Relaxed surfaces of AlTeO4H (P21/m)

Miller indices refer to the conventional cell with roughly a = 4.4 Å, b = 5.8 Å, c = 6.3 Å, beta = 108.2°. A slab's termination, or an adsorbate's site, needn't be the most stable one. Unless it was free, the lattice is the bulk crystal's, which may come from another functional.

A (001) slab (4 Al, 4 H, 16 O and 4 Te atoms), relaxed in r2SCAN+D4:
28
Lattice="4.4431 0 0 0 5.7944 0 0 0 24.6248" pbc="T T F"
Te 0.352 4.346 7.19
O 1.385 2.933 7.743
O 1.385 5.759 7.743
H 4.351 1.449 8.437
O 3.387 1.449 8.53
O 3.554 4.346 8.637
Al 2.484 0.016 9.304
Al 2.484 2.881 9.304
O 1.411 1.449 9.975
O 1.601 4.346 10.089
H 0.636 4.346 10.165
O 3.596 0.046 10.879
O 3.596 2.851 10.879
Te 0.211 1.449 11.493
Te 2.767 4.346 13.132
O 3.825 2.943 13.746
O 3.825 5.749 13.746
O 1.377 1.449 14.536
H 2.342 1.449 14.46
O 1.566 4.346 14.65
Al 0.493 2.913 15.321
Al 0.493 5.779 15.321
O 3.867 1.449 15.987
O 4.033 4.346 16.095
H 3.07 4.346 16.188
O 1.592 0.036 16.882
O 1.592 2.861 16.882
Te 2.626 1.449 17.434
